Relaxed structures: amorphous SiO2/HfO2 with an oxide layer of 50% Nb and 50% Pm

Each slab has the added oxide between SiO2 below and HfO2 above. Learned potentials melted, quenched and relaxed it. DFT then relaxed only its middle, for up to 12 steps.

A slab (Hf24Nb4O112Pm4Si24), relaxed in r2SCAN:
168
Lattice="10.5 0 0 0 10.5 0 0 0 30" pbc="T T F"
O 0.84 8.941 5.493
O 9.098 7.178 5.735
O 5.346 7.885 5.812
O 3.725 9.862 5.756
O 6.382 10.398 5.947
O 8.989 4.465 5.998
O 1.665 0.791 6.06
O 8.192 1.866 6.153
O 2.261 3.598 6.224
O 4.191 5.452 6.188
O 6.791 5.821 6.213
Si 2.143 9.735 6.197
Si 9.937 8.491 6.272
Si 5.168 9.394 6.38
O 8.937 9.77 6.362
Si 8.383 5.905 6.482
Si 5.375 6.476 6.611
Si 7.77 0.373 6.661
Si 1.586 2.216 6.822
Si 9.028 3.075 6.849
O 0.037 2.566 7.028
Si 2.922 4.879 7.016
O 1.899 6.135 7.255
O 2.336 8.826 7.558
O 10.449 7.977 7.726
Si 1.474 7.513 8.035
O 5.347 9.317 8.008
O 8.534 5.994 8.107
O 2.355 1.893 8.208
O 5.153 6.781 8.208
O 7.542 0.557 8.256
O 8.458 3.424 8.347
O 3.437 4.273 8.447
Si 5.214 8.133 9.123
Si 8.52 4.809 9.218
Si 2.932 2.97 9.262
O 1.446 7.272 9.63
Si 7.452 0.895 9.815
O 7.14 5.005 10.016
O 6.598 8.029 10.014
O 6.749 2.284 10.208
O 4.184 2.466 10.153
O 9.751 4.827 10.229
O 4.014 8.062 10.19
O 1.828 3.408 10.412
O 8.903 0.752 10.505
O 6.379 10.423 10.547
O 0.16 9.35 10.798
Si 0.851 7.917 11.009
Si 5.449 2.447 11.171
Si 6.72 9.038 11.292
Si 6.734 5.075 11.567
O 10.14 7.011 11.618
Si 9.508 10.199 11.604
Si 9.714 5.475 11.714
O 5.598 6.202 11.762
Si 1.911 4.074 11.884
O 2.943 5.374 11.916
Nb 3.913 7.118 11.886
O 5.896 3.768 12.008
O 2.11 7.92 12.037
O 8.201 9.197 11.951
O 5.056 1.403 12.35
O 8.202 5.287 12.342
O 5.493 8.698 12.342
O 0.463 4.719 12.45
O 10.199 0.423 12.84
O 2.26 3.197 13.183
O 3.978 7.251 13.809
Si 4.917 1.202 13.944
Pm 1.195 1.338 14.225
O 3.433 0.698 14.415
Nb 5.531 8.457 14.42
O 5.851 10.426 14.436
Pm 2.133 5.546 14.457
O 6.913 7.306 14.49
O 5.244 2.662 14.652
O 0.433 6.943 14.789
O 10.401 3.014 15.022
O 10.07 9.453 15.407
O 7.644 3.387 15.467
Si 0.419 8.109 15.862
Si 6.09 3.079 15.991
O 4.708 8.437 16.047
Pm 8.022 6.339 16.233
Nb 9.264 3.046 16.376
O 8.699 1.084 16.482
O 1.924 4.827 16.456
O 1.585 1.114 16.648
O 1.791 8.564 16.592
Pm 3.543 10.315 16.591
O 5.913 4.55 16.731
O 7.419 8.611 16.798
O 5.89 1.722 16.87
O 9.648 4.866 16.917
Nb 8.865 9.815 16.893
O 9.983 7.71 17.196
Hf 1.023 4.699 18.14
O 10.213 2.803 18.164
O 10.231 10.111 18.331
O 7.588 3.112 18.542
O 7.527 6.5 18.492
O 4.978 6.627 18.545
O 5.067 10.085 18.475
Hf 1.126 1.337 18.617
O 2.2 3.101 18.625
O 2.361 10.056 18.649
O 7.652 10.215 18.642
O 1.89 6.536 18.66
Hf 1.091 8.386 18.692
O 5.004 3.104 18.791
Hf 6.155 8.305 18.818
Hf 6.194 1.414 18.881
Hf 6.06 4.827 18.85
O 9.946 4.952 19.735
Hf 8.917 3.103 20.016
O 9.956 8.2 19.976
Hf 3.481 6.546 20.087
Hf 8.762 6.527 20.126
Hf 8.949 10.154 20.145
O 10.056 1.348 20.191
Hf 3.532 3.136 20.166
Hf 3.693 10.097 20.186
O 4.73 8.334 20.313
O 4.786 1.286 20.384
O 4.709 4.924 20.381
O 2.242 1.323 20.51
O 7.46 4.83 20.541
O 2.179 8.344 20.522
O 7.413 8.303 20.479
O 7.531 1.38 20.555
O 2.234 4.829 20.585
O 3.352 3.082 22.214
O 8.601 3.093 22.206
O 3.354 6.588 22.213
O 8.604 6.579 22.206
O 3.35 10.084 22.214
O 8.598 10.081 22.205
O 0.826 3.086 22.4
O 6.074 3.086 22.401
O 0.829 6.587 22.405
O 6.077 6.585 22.398
O 0.824 10.086 22.4
O 6.073 10.086 22.401
Hf 1.944 1.336 22.696
Hf 7.19 1.336 22.689
Hf 1.946 4.836 22.696
Hf 7.197 4.835 22.691
Hf 1.946 8.337 22.698
Hf 7.193 8.336 22.688
Hf 4.612 3.084 23.796
Hf 9.859 3.085 23.79
Hf 4.614 6.584 23.794
Hf 9.858 6.583 23.792
Hf 4.609 10.084 23.797
Hf 9.857 10.084 23.789
O 0.507 1.335 24.218
O 3.317 1.334 24.168
O 5.76 1.335 24.221
O 8.567 1.337 24.154
O 0.511 4.833 24.22
O 3.323 4.837 24.166
O 5.764 4.835 24.219
O 8.57 4.837 24.167
O 0.509 8.337 24.221
O 3.32 8.337 24.17
O 5.763 8.334 24.217
O 8.568 8.333 24.158

A slab (Hf24Nb4O112Pm4Si24), relaxed in r2SCAN:
168
Lattice="10.5 0 0 0 10.5 0 0 0 30" pbc="T T F"
O 9.739 0.756 5.348
O 1.187 9.284 5.477
O 9.006 8.667 5.675
O 8.738 3.546 5.774
O 8.251 6.157 5.759
Si 10.173 9.781 5.934
O 2.245 6.961 6.134
O 3.973 8.956 6.077
O 6.047 0.08 6.192
Si 9.345 2.083 6.258
O 5.645 2.652 6.284
O 3.972 4.904 6.283
O 6.487 8.022 6.346
Si 2.411 8.58 6.349
Si 8.047 7.609 6.472
Si 8.325 4.835 6.696
O 3.032 2.526 6.802
Si 5.438 9.182 6.752
O 0.265 2.458 6.924
Si 4.377 3.445 6.915
Si 6.451 1.424 6.996
O 8.058 1.578 7.118
Si 2.793 5.747 7.062
O 1.712 4.614 7.534
O 6.914 4.845 7.543
Si 1.647 2.975 7.557
O 10.213 9.863 7.555
O 9.506 5.06 7.809
O 2.159 9.079 7.885
O 8.411 7.379 8.081
O 3.34 6.514 8.375
O 5.422 9.258 8.395
O 5.941 1.275 8.529
O 4.755 3.789 8.476
O 0.404 7.352 8.478
Si 0.667 8.96 8.498
Si 9.608 6.411 8.707
Si 6.05 4.673 8.924
O 1.731 2.239 8.986
Si 5.659 10.475 9.438
Si 3.704 5.894 9.832
O 5.342 5.85 9.786
O 7.053 3.926 9.923
O 0.491 9.247 10.039
O 2.901 4.519 10.052
O 4.295 0.312 10.266
Si 1.819 3.34 10.271
O 9.445 6.119 10.289
O 6.978 10.164 10.348
O 0.367 3.998 10.468
O 9.57 0.543 11.107
O 3.292 6.768 11.138
Si 7.958 0.425 11.413
Si 7.347 3.499 11.442
Si 9.98 5.014 11.387
Si 0.334 10.042 11.404
O 7.409 1.911 11.501
O 1.877 0.016 11.64
O 2.258 2.665 11.643
Si 3.502 0.066 11.652
O 8.707 4.173 11.934
O 4.151 9.178 12.18
O 6.16 3.912 12.439
O 0.193 5.596 12.692
O 10.34 9.212 12.706
O 3.914 1.146 12.779
Nb 3.582 7.533 12.84
O 7.764 10.199 12.851
Si 2.913 2.414 13.094
O 3.919 3.578 13.616
Si 5.535 3.423 13.844
O 2.096 7.499 13.809
O 4.861 6.69 13.868
O 1.801 2.137 14.178
Nb 9.079 9.498 14.162
O 5.965 1.963 14.375
Pm 0.436 6.199 14.794
O 4.028 9.621 14.847
Hf 5.727 0.105 15.002
O 5.981 4.5 14.967
O 9.373 7.859 15.034
O 9.918 0.226 15.146
O 7.313 9.392 15.214
Nb 4.931 5.919 15.695
Pm 0.826 1.749 16.041
O 3.4 5.184 16.21
O 0.637 4.342 16.29
O 8.879 5.698 16.379
O 5.089 7.749 16.439
O 9.124 2.54 16.532
Hf 3.406 8.989 16.63
Pm 7.656 7.675 16.733
O 2.141 7.508 16.834
O 5.509 0.229 16.932
O 2.233 0.147 17.037
O 6.257 5.782 17.144
Nb 9.416 4.151 17.233
Pm 2.109 5.576 18.157
O 7.961 9.131 18.592
O 0.463 1.489 18.678
O 7.651 3.95 18.743
O 0.204 4.095 18.729
O 3.944 9.425 18.725
O 3.883 1.612 18.804
Hf 5.556 0.478 18.928
O 4.194 4.522 18.891
O 7.476 1.213 18.95
Hf 6.081 5.32 19.042
O 0.468 9.484 19.011
Hf 2.171 0.374 19.062
O 0.116 6.563 19.138
Hf 9.284 0.328 19.213
O 7.956 6.459 19.23
Si 9.345 6.031 19.994
O 5.672 7.144 19.971
O 2.503 7.156 19.987
Hf 3.916 3.094 20.321
Hf 7.455 2.792 20.378
Hf 0.562 3.007 20.364
Hf 0.729 8.138 20.392
Hf 4.06 8.295 20.397
Hf 7.541 8.278 20.358
O 5.645 1.891 20.51
O 2.199 1.838 20.559
O 9.308 1.917 20.597
O 5.848 9.636 20.665
O 2.199 4.352 20.785
O 9.323 4.625 20.819
O 2.338 9.608 20.828
O 5.928 4.367 20.859
O 9.081 9.753 20.861
O 9.329 7.262 21.064
O 0.517 3.285 22.48
O 4.042 3.286 22.483
O 7.53 3.283 22.486
O 0.532 8.536 22.478
O 4.052 8.537 22.476
O 7.542 8.535 22.481
O 0.533 0.563 22.671
O 4.038 0.565 22.669
O 7.536 0.565 22.678
O 0.534 5.811 22.678
O 4.04 5.812 22.679
O 7.536 5.814 22.684
Hf 2.285 4.705 22.963
Hf 5.788 4.699 22.972
Hf 9.282 4.699 22.969
Hf 9.284 9.949 22.962
Hf 2.286 9.954 22.956
Hf 5.788 9.95 22.959
Hf 0.529 2.037 24.063
Hf 4.034 2.035 24.064
Hf 7.532 2.037 24.071
Hf 0.538 7.288 24.064
Hf 4.043 7.29 24.063
Hf 7.54 7.29 24.07
O 2.277 3.335 24.43
O 5.782 3.333 24.448
O 9.276 3.333 24.447
O 2.293 8.588 24.427
O 5.793 8.587 24.439
O 9.289 8.586 24.441
O 2.283 0.895 24.481
O 5.78 0.89 24.487
O 9.285 0.89 24.489
O 2.289 6.149 24.487
O 5.787 6.145 24.495
O 9.291 6.143 24.493

A slab (Hf24Nb4O112Pm4Si24), relaxed in r2SCAN:
168
Lattice="10.5 0 0 0 10.5 0 0 0 29" pbc="T T F"
O 8.508 2.124 5.094
O 2.84 7.321 5.144
O 8 7.351 5.105
O 0.157 7.94 5.062
O 0.565 1.267 5.249
O 5.884 2.443 5.334
O 5.411 6.386 5.309
O 2.162 9.77 5.258
O 3.276 1.653 5.465
O 7.429 4.682 5.463
O 9.048 9.944 5.46
Si 1.643 8.293 5.641
Si 9.534 1 5.727
Si 9.2 8.319 5.711
Si 7.337 3.072 5.768
Si 6.974 6.236 5.781
Si 1.981 0.748 5.874
Si 3.934 6.487 6.004
O 3.195 5.057 6.229
Si 4.66 1.943 6.284
O 4.979 0.571 7.099
O 1.437 8.235 7.238
O 9.583 1.3 7.331
O 9.196 7.953 7.314
O 7.467 2.858 7.376
O 4.41 3.12 7.373
O 7.012 6.582 7.382
O 4.149 7.168 7.445
O 1.915 0.639 7.519
Si 3.121 4.091 7.517
O 1.792 3.168 7.649
O 7.395 0.229 7.946
Si 8.22 1.629 8.134
Si 8.152 7.243 8.342
Si 5.835 0.018 8.352
Si 1.863 1.843 8.611
Si 0.724 7.936 8.625
O 5.233 9.069 8.694
O 3.212 4.919 8.92
Si 4.731 7.557 8.928
O 1.084 6.414 9.012
O 7.681 8.512 9.246
O 8.415 6.08 9.437
O 3.19 1.876 9.544
O 0.04 8.873 9.591
O 5.681 0.943 9.669
O 0.706 1.618 9.718
O 8.423 1.991 9.675
Si 2.466 6.053 9.813
O 5.836 6.706 9.813
O 3.374 7.421 9.818
Si 7.234 6.213 10.605
Si 7.67 8.95 10.807
O 8.665 10.183 11.03
Si 8.486 1.299 11.137
Si 3.457 2.223 11.096
Si 5.814 0.608 11.244
Si 0.74 1.307 11.325
O 2.192 5.65 11.331
O 4.174 3.561 11.415
O 6.221 9.532 11.366
O 6.972 5.005 11.552
O 7.851 7.502 11.56
O 0.976 10.281 11.713
O 4.351 0.993 11.854
O 7.036 1.5 11.855
O 9.806 1.845 11.892
O 2.04 2.113 11.948
O 1.88 7.956 12.591
Si 1.758 6.341 12.768
Pm 5.165 4.793 12.911
Si 1.011 9.276 12.996
O 0.285 5.919 13.204
O 10.051 8.847 13.517
O 2.961 5.84 13.783
O 5.567 2.671 13.95
O 6.549 6.517 13.918
Pm 9.011 6.986 13.891
O 1.903 10.136 14.084
Pm 3.447 1.628 14.229
O 2.3 3.444 15.185
O 3.999 10.016 15.165
O 4.818 4.777 15.32
O 7.317 4.436 15.645
Nb 6.232 2.863 15.723
Nb 2.796 5.078 15.682
Nb 6.271 6.137 15.719
O 7.361 1.41 16.032
O 7.729 7.423 16.098
Pm 5.925 9.603 16.117
Nb 2.2 9.952 16.085
O 1.278 5.978 16.234
O 4.83 7.305 16.22
O 4.563 2.047 16.286
O 1.319 1.027 16.351
O 1.094 8.61 16.451
O 3.411 5.163 17.593
O 3.278 10.321 17.719
O 6.238 3.031 17.927
O 6.297 5.766 17.858
O 9.566 5.81 17.946
Hf 0.746 7.055 17.948
O 6.144 0.442 18.024
O 9.592 0.521 17.995
O 9.619 3.036 18.004
O 6.178 8.342 18.122
O 9.594 8.307 18.063
Hf 0.738 1.779 18.216
O 2.628 2.639 18.201
Hf 4.417 1.641 18.338
Hf 7.945 1.663 18.299
Hf 4.51 6.906 18.338
O 2.714 7.765 18.26
Hf 7.98 7.027 18.353
O 1.127 5.466 19.31
O 1.102 0.228 19.477
Hf 2.769 4.264 19.463
Hf 6.246 4.364 19.53
Hf 9.733 4.423 19.483
Hf 9.721 9.639 19.544
Hf 2.728 9.407 19.552
Hf 6.16 9.666 19.662
O 7.917 0.273 19.806
O 4.496 5.493 19.807
O 7.929 5.522 19.801
O 4.373 0.254 19.884
O 4.535 2.967 19.939
O 0.862 3.013 19.981
O 7.911 2.965 19.951
O 0.888 8.244 19.963
O 4.495 8.207 20.015
O 7.938 8.247 20.019
O 2.702 4.12 21.663
O 6.199 4.127 21.661
O 9.7 4.121 21.658
O 2.703 9.369 21.662
O 6.2 9.376 21.659
O 9.697 9.372 21.659
O 9.7 6.844 21.85
O 2.7 1.592 21.855
O 6.199 1.599 21.853
O 9.701 1.595 21.855
O 2.7 6.841 21.856
O 6.2 6.849 21.86
Hf 0.951 2.708 22.144
Hf 4.449 2.712 22.144
Hf 7.95 2.713 22.142
Hf 0.95 7.958 22.141
Hf 4.448 7.961 22.146
Hf 7.95 7.963 22.142
Hf 2.699 0.122 23.246
Hf 6.199 0.126 23.243
Hf 9.698 0.123 23.244
Hf 2.699 5.372 23.248
Hf 6.199 5.375 23.247
Hf 9.699 5.375 23.242
O 0.95 4.079 23.616
O 4.451 4.08 23.619
O 7.95 4.081 23.616
O 0.948 9.328 23.613
O 4.451 9.33 23.619
O 7.95 9.331 23.617
O 0.949 1.27 23.674
O 4.449 1.272 23.67
O 7.948 1.273 23.668
O 0.947 6.521 23.671
O 4.447 6.521 23.674
O 7.953 6.523 23.669

A slab (Hf24Nb4O112Pm4Si24), relaxed in r2SCAN:
168
Lattice="10.5 0 0 0 10.5 0 0 0 30" pbc="T T F"
O 2.934 7.616 5.238
O 2.021 5.082 5.392
O 2.283 10.496 5.606
O 10.009 3.853 5.757
O 4.697 5.555 5.796
Si 3.159 6.142 5.922
O 1.854 2.555 6.011
O 7.084 4.106 6.013
Si 2.674 8.983 6.12
Si 1.091 3.98 6.19
O 6.705 0.15 6.37
Si 2.622 1.268 6.59
O 4.266 1.364 6.578
Si 8.585 3.684 6.603
O 9.384 10.019 6.567
Si 6.032 5.204 6.686
O 4.204 9.258 6.697
O 8.49 2.088 6.947
O 6.965 6.523 6.94
Si 5.177 0.056 6.977
O 1.292 8.655 6.952
Si 8.154 0.487 7.098
O 9.471 7.399 7.17
Si 10.236 8.835 7.363
O 2.877 6.383 7.509
O 1.141 4.42 7.756
O 8.774 4.814 7.784
Si 8.352 6.4 7.802
O 2.164 1.002 8.15
O 5.543 4.683 8.16
O 5.476 10.496 8.54
Si 2.068 5.465 8.572
O 8.065 0.122 8.676
O 10.206 9.215 8.943
O 0.989 6.354 9.355
O 8.151 6.554 9.362
O 3.235 4.847 9.501
Si 4.863 5.012 9.578
Si 2.274 1.196 9.781
Si 8.98 9.921 9.815
Si 4.833 10.451 10.008
O 3.856 1.246 10.155
O 5.249 6.47 10.214
O 3.889 9.119 10.166
O 1.608 2.55 10.384
O 8.152 8.734 10.54
O 1.666 10.365 10.523
O 5.32 3.919 10.692
Si 8.426 7.173 10.799
Si 0.873 6.483 10.957
O 9.317 0.416 11.059
Si 2.571 9.139 11.127
O 5.934 10.492 11.183
O 1.897 7.683 11.291
O 9.889 6.908 11.426
O 1.042 4.968 11.515
Si 1.649 3.466 11.751
O 7.383 6.477 11.802
Si 5.779 6.71 11.754
Si 4.715 4.069 12.192
O 3.17 3.686 12.259
O 5.613 8.185 12.357
Si 8.781 0.545 12.621
O 3.021 9.514 12.623
Si 6.212 9.69 12.577
O 4.971 5.624 12.655
O 7.759 1.802 12.764
O 0.745 2.808 12.902
O 7.794 9.768 12.947
O 5.468 3.129 13.256
O 10.007 0.673 13.665
Si 7.048 2.893 13.719
O 7.931 4.201 13.733
O 5.367 10.277 13.826
O 1.556 6.232 13.869
O 3.058 1.406 14.036
Pm 9.962 4.912 14.267
Nb 3.537 9.931 14.397
Nb 1.153 1.464 14.456
O 1.647 10.089 14.915
O 1.811 3.277 15.13
O 3.752 8.103 15.107
O 6.656 2.365 15.233
Nb 2.37 6.619 15.393
O 9.137 6.636 15.36
Pm 4.129 2.825 15.692
O 3.819 5.519 15.951
O 3.919 0.245 16.219
O 9.417 3.491 16.233
O 0.773 1.45 16.374
O 0.935 5.407 16.378
O 1.354 7.915 16.407
Pm 5.386 7.136 16.751
Hf 7.609 2.963 16.902
Hf 0.95 3.444 16.981
Hf 10.098 6.955 16.965
O 6.636 4.813 17.086
O 6.565 9.235 17.416
Pm 1.586 10.022 17.434
O 2.901 3.29 17.715
O 8.347 1.156 17.835
O 5.477 1.934 17.769
O 9.611 8.741 17.9
Hf 4.929 10.408 17.924
O 3.729 8.487 17.951
O 9.011 6.01 18.406
Hf 8.059 9.71 18.764
O 3.413 0.681 18.931
O 0.265 3.508 18.917
O 8.04 3.467 18.897
O 0.182 0.769 19.002
Hf 7.09 5.367 19.003
O 5.366 6.697 19.009
O 0.937 6.784 18.962
Hf 4.088 2.615 19.273
Nb 9.257 2.111 19.411
Hf 2.822 7.462 19.52
O 7.664 7.717 19.516
O 5.535 4.113 19.806
O 1.652 9.113 19.779
O 6.101 9.899 19.947
Hf 9.738 7.205 19.958
O 8.106 0.925 20.424
Hf 1.233 4.289 20.571
O 2.766 5.603 20.592
O 9.538 9.183 20.573
O 2.538 2.664 20.698
Hf 5.962 7.851 20.677
Hf 0.636 10.457 20.745
O 3.853 8.384 20.933
O 7.699 5.252 20.959
O 4.934 1.943 21.058
O 10.175 2.327 21.129
O 10.262 5.629 21.13
Hf 6.217 0.605 21.739
Hf 6.107 4.238 21.768
O 5.259 6.24 21.879
O 7.656 7.566 22.124
O 7.116 2.594 22.294
O 2.137 0.251 22.42
O 5.664 8.943 22.422
O 10.148 0.226 22.544
O 1.772 4.107 22.546
O 1.991 7.366 22.56
Hf 3.348 2.115 22.682
Hf 8.954 1.972 22.835
O 4.396 3.933 22.835
Hf 8.987 5.794 22.8
O 10.034 7.585 22.798
Hf 3.291 5.727 22.86
Hf 3.579 9.151 22.869
O 9.643 3.89 23.039
O 4.575 0.575 23.107
O 7.647 0.388 23.203
Hf 8.65 9.094 23.205
O 7.078 5.307 23.58
Hf 6.205 7.171 23.659
O 4.209 7.318 23.92
Hf 0.955 0.324 24.133
Hf 0.779 3.939 24.24
O 2.167 2.156 24.345
Hf 0.894 7.477 24.259
O 10.163 1.974 24.527
O 2.248 9.203 24.499
O 2.16 5.582 24.568
O 10.184 5.765 24.58
O 7.48 8.298 24.61
O 10.221 9.235 24.684

A slab (Hf24Nb4O112Pm4Si24), relaxed in r2SCAN:
168
Lattice="10.5 0 0 0 10.5 0 0 0 30" pbc="T T F"
O 0.076 7.246 5.337
O 2.615 6.814 5.513
O 3.907 4.44 5.918
O 7.717 6.801 5.866
O 5.443 2.107 6.004
O 1.752 9.341 5.979
O 6.523 4.466 6.055
Si 1.427 7.761 6.089
O 3.986 0.092 6.163
O 5.176 6.732 6.155
Si 3.738 6.014 6.346
Si 9.23 7.217 6.266
O 6.92 10.473 6.349
Si 5.208 3.607 6.481
O 9.103 8.836 6.452
Si 6.545 5.991 6.622
Si 5.449 0.635 6.683
Si 2.524 10.424 6.911
O 1.488 1.186 7.136
Si 8.323 10.082 7.12
O 9.348 0.839 7.322
O 9.539 5.99 7.31
O 10.342 3.313 7.351
O 1.266 7.563 7.705
Si 0.108 1.765 7.831
O 3.376 6.123 7.931
O 5.057 3.62 8.097
Si 10.142 4.735 8.131
O 5.37 0.556 8.302
O 6.45 5.825 8.273
O 2.964 9.984 8.429
O 7.96 9.428 8.546
O 1.083 5.178 8.742
Si 2.001 6.512 8.701
Si 5.653 4.68 9.16
Si 4.172 0.146 9.308
O 0.161 1.677 9.449
O 9.208 4.57 9.444
O 9.815 8.186 9.937
O 6.663 3.748 10.032
Si 8.393 8.982 10.01
O 3.82 1.448 10.189
O 1.85 7.194 10.166
O 4.612 5.256 10.281
O 4.769 9.504 10.294
O 7.127 8.203 10.664
Si 0.425 7.506 10.916
O 8.639 10.301 10.87
Si 0.284 2.021 11.029
Si 9.639 4.688 11.006
O 0.322 3.616 11.237
O 10.179 6.148 11.42
Si 5.887 9.019 11.381
O 1.696 1.4 11.568
Si 7.002 3.584 11.601
Si 3.285 1.864 11.669
O 3.313 3.481 11.771
Si 4.33 4.74 11.82
O 8.337 4.426 11.906
O 7.228 2.048 12.022
O 9.771 1.399 12.106
Si 8.154 0.655 12.173
O 6.524 10.253 12.212
O 0.631 8.236 12.32
O 5.738 4.167 12.441
O 5.163 7.996 12.364
O 3.727 5.906 12.745
O 3.834 1.08 12.938
Pm 1.217 10.368 13.396
Si 4.324 7.24 13.508
O 8.289 0.359 13.762
O 10.31 5.021 13.758
Nb 10.013 7 13.957
O 3.066 8.253 13.951
Pm 5.893 1.049 14.227
O 10.016 9.079 14.293
O 8.322 6.945 14.49
O 1.099 2.011 14.61
O 5.126 6.94 14.831
Nb 0.557 3.77 14.945
O 7.393 2.513 15.192
O 2.085 4.594 15.461
O 0.413 6.928 15.521
Si 3.107 8.852 15.499
O 1.868 9.922 15.517
Nb 8.813 9.907 15.529
O 4.405 9.783 15.684
O 6.947 10.045 15.709
O 9.626 0.821 16.402
O 5.106 1.789 16.486
O 10.022 3.49 16.462
O 4.838 4.837 16.527
Pm 6.624 6.511 16.474
O 2.719 7.67 16.576
Hf 8.226 2.466 16.841
O 9.185 8.544 16.797
Pm 1.621 1.248 17.056
Hf 2.869 5.611 17.076
Hf 5.611 10.124 17.304
Hf 0.547 7.943 17.368
Nb 4.84 3.277 17.582
O 7.236 4.029 17.633
O 5.883 8.27 17.584
O 2.971 3.33 17.678
O 1.198 9.703 18.032
O 7.189 0.996 18.108
O 1.131 6.122 18.101
O 4.002 0.146 18.463
O 3.95 5.91 18.653
O 7.358 6.321 18.792
O 0.479 1.336 19.045
O 5.516 3.324 19.359
O 10.394 7.976 19.413
O 0.334 4.114 19.688
Hf 7.148 4.487 19.655
O 7.712 9.311 19.796
Hf 0.65 9.837 19.939
O 8.379 2.783 19.988
Hf 7.471 0.751 20.084
Hf 0.349 6.04 20.086
O 2.594 8.454 20.092
Hf 3.841 6.824 20.349
Hf 7.12 7.545 20.343
Hf 3.926 10.012 20.3
O 5.226 8.352 20.405
Hf 10.323 2.47 20.476
O 9.428 0.438 20.845
O 5.655 0.493 20.85
O 5.782 5.779 20.823
O 8.911 5.777 20.808
O 2.135 0.361 20.876
O 2.149 5.807 20.903
O 0.388 1.824 22.505
O 3.879 1.824 22.504
O 7.385 1.819 22.502
O 0.391 7.071 22.485
O 3.874 7.072 22.487
O 7.385 7.066 22.483
O 0.387 4.542 22.697
O 3.886 4.543 22.697
O 7.386 4.537 22.688
O 0.389 9.796 22.687
O 3.885 9.796 22.687
O 7.387 9.792 22.681
Hf 2.137 0.415 22.985
Hf 5.637 0.409 22.98
Hf 9.138 0.409 22.98
Hf 2.136 5.659 22.976
Hf 5.637 5.654 22.971
Hf 9.136 5.653 22.971
Hf 0.386 3.072 24.092
Hf 3.886 3.073 24.091
Hf 7.386 3.07 24.088
Hf 0.388 8.319 24.072
Hf 3.885 8.321 24.073
Hf 7.387 8.318 24.067
O 5.635 7.025 24.438
O 9.138 7.022 24.439
O 2.135 1.777 24.467
O 5.637 1.774 24.457
O 9.136 1.772 24.46
O 2.136 4.221 24.51
O 5.64 4.219 24.51
O 9.133 4.217 24.509
O 2.135 7.027 24.451
O 2.137 9.469 24.504
O 5.639 9.465 24.499
O 9.135 9.462 24.497
